Relaxed structures: amorphous Al62Sr38 oxide

A learned potential made each cell by melting and quenching, and DFT then relaxed it at 0 K.

A cell of the glass, with its volume free (Al26O55Sr16), relaxed in r2SCAN+rVV10:
97
Lattice="11.124 0 0 0 11.124 0 0 0 11.124" pbc="T T T"
O 3.949 0.575 0.153
O 7.366 9.779 0.228
Al 2.415 5.995 0.48
O 9.187 6.233 0.817
Al 3.959 10.093 0.845
Al 7.493 6.601 1.188
Sr 2.751 2.591 1.298
O 2.31 9.864 1.26
Sr 9.33 1.029 1.553
O 10.737 10.22 1.621
O 5.083 2.886 1.66
O 6.605 5.326 1.946
O 1.228 6.316 1.892
Al 6.933 9.62 1.909
O 3.577 5.459 1.994
O 5.205 9.857 2.05
Sr 10.434 4.526 2.228
Al 5.103 4.503 2.266
O 7.284 7.961 2.26
Sr 10.474 7.943 2.445
Al 1.16 10.525 2.422
O 1.424 1.091 2.817
O 7.632 10.857 2.913
O 1.512 3.808 3.044
Al 2.166 5.435 3.138
O 9.386 2.691 3.357
Sr 5.157 7.445 3.645
Sr 5.142 0.548 3.658
O 1.303 9.524 3.859
Al 1.61 2.344 4.018
O 5.039 4.585 4.034
O 9.448 5.931 3.993
Sr 7.575 4.205 4.279
O 9.057 8.82 4.417
Al 8.402 10.449 4.453
O 3.269 2.215 4.592
O 9.874 0.212 4.732
O 4.319 9.615 4.72
O 2.085 5.867 4.814
Al 9.935 1.939 4.862
Al 8.772 7.19 5.029
Al 2.617 9.638 5.019
O 6.048 2.263 5.098
Al 4.57 3.29 5.106
O 0.434 2.523 5.31
O 7.024 7.072 5.28
O 7.221 10.916 5.711
Sr 10.935 9.416 5.957
O 8.758 2.371 6.114
O 4.497 6.706 6.119
O 2.173 8.337 6.11
Al 7.199 1.498 6.208
Al 2.754 6.716 6.21
Sr 11.101 5.022 6.334
O 2.155 10.729 6.355
Al 6.124 6.212 6.52
O 9.777 7.153 6.464
O 6.738 4.595 6.59
O 4.214 3.559 6.802
Sr 5.545 9.191 6.895
Sr 2.201 1.858 7.127
Al 5.803 3.501 7.592
O 1.814 6.13 7.633
Al 2.246 9.51 7.732
O 6.642 1.973 7.822
O 6.463 6.94 8.093
O 0.693 8.731 8.249
O 3.596 8.498 8.329
O 0.476 3.332 8.407
Sr 8.881 7.881 8.499
Sr 8.995 2.713 8.695
Sr 3.263 4.591 8.886
Al 0.948 7.111 8.857
O 6.796 9.685 8.952
O 2.266 10.818 8.969
O 3.576 2.267 9.225
O 5.683 4.311 9.17
O 9.506 10.11 9.288
Al 6.648 5.762 9.4
O 10.611 6.375 9.406
O 8.247 5.054 9.459
Al 3.528 7.805 9.918
Al 8.01 10.679 9.886
Al 2.777 0.96 9.998
Al 0.683 3.275 10.15
Al 6.28 8.748 10.348
O 8.041 1.209 10.436
Al 9.642 5.376 10.444
O 1.819 7.457 10.404
Sr 0.464 9.997 10.423
Sr 5.753 2.137 10.524
O 3.933 6.229 10.545
O 1.241 1.65 10.684
O 6.813 7.067 10.683
O 4.589 8.913 10.791
O 10.255 3.76 10.895
O 1.83 4.427 10.916

A cell of the glass, with its volume free (Al26O55Sr16), relaxed in r2SCAN+rVV10:
97
Lattice="11.0471 0 0 0 11.0471 0 0 0 11.0471" pbc="T T T"
Al 6.695 5.449 0.369
O 9.87 9.845 0.361
O 2.354 3.205 0.713
Sr 9.159 3.797 0.811
O 7.903 6.654 0.841
Al 4.354 7.458 0.803
O 5.787 8.526 0.875
O 4.532 0.476 0.981
Sr 1.486 5.596 1.286
O 9.054 1.236 1.504
O 6.56 4.253 1.645
Sr 6.817 10.898 1.649
Al 7.02 7.772 1.836
O 1.946 10.199 1.814
Sr 4.504 2.938 1.895
Al 9.775 9.334 1.99
O 3.585 6.77 2.223
Al 3.565 10.737 2.209
Sr 1.017 1.791 2.354
O 10.954 8.084 2.457
O 8.181 8.87 2.52
O 0.195 4.123 2.56
O 6.349 6.72 3.101
Al 0.99 9.387 3.052
O 4.462 9.536 3.104
O 10.591 10.557 3.082
Al 9.364 0.849 3.213
O 8.58 4.613 3.185
O 3.249 1.104 3.268
Al 6.798 4.901 3.364
Al 4.616 6.383 3.57
O 4.915 4.656 3.715
Al 10.075 3.943 3.813
O 7.919 0.407 3.959
Sr 9.182 6.93 4
O 10.092 2.194 4.077
O 1.869 8.96 4.476
Al 3.62 9.019 4.549
Al 3.998 1.012 4.865
O 5.641 1.584 4.86
O 4.109 7.31 5.069
O 7.04 5.115 5.198
O 10.345 4.794 5.307
Sr 6.618 10.406 5.537
O 4.105 10.365 5.575
O 7.372 8.002 5.848
Sr 8.308 2.146 5.94
O 3.118 1.99 6.017
Sr 5.109 3.609 5.952
O 9.92 7.297 6.302
Sr 1.346 3.545 6.412
Al 6.952 6.376 6.396
O 9.42 10.033 6.589
O 3.288 4.948 6.803
Al 3.949 6.538 6.758
Sr 1.038 8.106 6.783
Al 9.936 5.542 6.873
Al 8.732 8.456 6.887
O 10.575 1.64 7.181
O 5.554 6.316 7.431
Al 10.607 10.965 7.495
Sr 3.174 0.164 7.624
O 8.229 5.974 7.578
O 0.434 5.637 7.706
O 1.101 10.261 7.701
O 7.389 0.626 7.779
O 9.481 3.932 7.785
O 6.788 3.218 7.91
O 3.225 7.662 7.896
Al 7.913 4.444 8.445
O 8.027 8.754 8.53
Al 10.223 2.571 8.629
Al 8.191 10.491 8.819
O 0.805 3.242 9.119
O 9.893 10.927 9.124
Al 7.089 1.789 9.178
Sr 5.544 8.343 9.248
O 4.858 10.535 9.184
Sr 4.513 4.386 9.252
Al 0.738 5.072 9.321
Al 2.398 7.3 9.446
O 0.766 7.883 9.423
O 2.824 1.226 9.826
O 8.888 2.275 9.766
O 2.363 5.571 9.816
O 5.569 2.164 10.074
O 7.473 4.757 10.057
Sr 9.56 7.436 10.176
Al 4.499 0.764 10.286
O 7.647 0.185 10.351
Sr 1.191 10.061 10.386
Al 1.604 2.306 10.456
O 10.685 5.311 10.642
O 3.267 8.159 10.691
Al 9.504 0.601 10.866
O 5.137 6.099 10.933
O 0.212 1.352 10.996

A cell of the glass, with its volume free (Al26O55Sr16), relaxed in r2SCAN+rVV10:
97
Lattice="11.1129 0 0 0 11.1129 0 0 0 11.1129" pbc="T T T"
Al 8.144 4.812 0.046
O 2.567 1.462 0.18
Al 3.958 2.61 0.225
Al 11.08 5.418 0.178
O 4.077 4.413 0.277
Al 1.557 7.917 0.417
O 6.506 9.315 0.374
O 10.333 9.755 0.638
O 2.85 6.788 0.735
O 11.056 1.454 0.917
Sr 5.417 7.143 1.085
Sr 4.223 10.59 1.101
Al 1.553 1.44 1.604
O 4.77 1.932 1.622
O 8.396 4.915 1.782
O 0.084 5.01 1.838
O 9.136 7.803 2.058
O 1.139 8.242 2.126
Al 10.554 8.846 2.093
Sr 7.795 10.745 2.136
Sr 6.257 3.694 2.297
Sr 9.872 2.95 2.463
O 1.723 2.893 2.662
O 1.919 0.204 2.827
O 3.968 8.378 2.77
Al 1.395 4.665 2.867
Al 8.605 6.322 2.868
O 5.634 10.569 3.121
O 7.868 1.944 3.169
Al 2.473 7.519 3.157
O 2.619 5.765 3.328
O 6.954 6.4 3.481
O 10.452 9.887 3.485
Sr 4.368 1.287 3.993
Al 4.858 9.28 3.999
O 9.797 6.168 4.131
Al 0.66 10.905 4.051
Al 1.288 2.543 4.426
O 0.008 1.39 4.48
O 0.648 4.195 4.476
Al 7.771 2.543 4.8
O 6.054 3.131 4.796
O 2.061 7.849 4.878
O 6.006 8.54 5.044
O 9.033 3.707 5.226
Al 10.302 4.916 5.213
Al 6.55 6.9 5.152
O 3.838 10.114 5.181
O 2.744 2.434 5.284
Sr 10.362 8.185 5.298
O 5.28 5.806 5.71
O 1.014 10.223 5.688
Sr 2.738 5.619 5.857
Al 2.493 9.248 5.887
O 7.845 1.403 6.148
Al 5.556 4.15 6.145
O 7.79 7.021 6.435
O 8.881 9.679 6.49
Sr 6.374 10.489 6.455
O 10.924 5.641 6.693
Sr 10.27 0.5 6.919
Al 3.189 2.334 6.995
O 4.073 3.869 7.067
O 4.421 1.059 7.283
O 6.812 3.883 7.392
Al 8.252 8.394 7.49
Al 7.627 2.351 7.578
O 2.677 8.636 7.575
O 1.712 1.994 7.83
Sr 8.792 5.319 7.946
Sr 0.591 7.092 8.488
O 9.463 7.631 8.477
O 7.065 9.193 8.523
O 9.013 2.555 8.647
O 6.856 1.29 8.783
Al 5.118 1.117 8.89
Sr 2.219 11.03 9.011
O 2.971 6.208 9.107
Al 3.338 7.959 9.116
Sr 5.335 4.818 9.208
O 10.971 0.269 9.389
Sr 0.279 2.74 9.521
O 4.535 2.489 9.707
O 4.785 10.706 9.688
O 4.92 7.907 9.758
Al 5.918 9.333 9.823
Al 7.982 1.93 10.055
O 2.236 8.875 10.236
O 9.718 4.814 10.376
O 1.319 4.603 10.541
O 7.135 6.079 10.556
Al 2.806 5.446 10.74
Sr 8.712 8.132 10.687
O 7.318 3.287 10.918
O 0.126 7.117 10.903
Al 10.303 0.196 10.994
O 8.619 0.727 11.093
